Relaxed crystal structures

La2CCl (R-3m), relaxed in r2SCAN+rVV10:
{"group": "R-3m", "cell": {"a": 3.848, "c": 21.816}, "sites": [["La", "6c", 0, 0, 0.2681], ["C", "3a", 0, 0, 0], ["Cl", "3b", 0, 0, 0.5]]}

NaCeSe2 (R-3m), relaxed in r2SCAN+rVV10:
{"group": "R-3m", "cell": {"a": 4.301, "c": 20.525}, "sites": [["Na", "3a", 0, 0, 0], ["Ce", "3b", 0, 0, 0.5], ["Se", "6c", 0, 0, 0.2467]]}

CsCeS2 (R-3m), relaxed in r2SCAN+rVV10:
{"group": "R-3m", "cell": {"a": 4.258, "c": 24.072}, "sites": [["Cs", "3a", 0, 0, 0], ["Ce", "3b", 0, 0, 0.5], ["S", "6c", 0, 0, 0.2292]]}
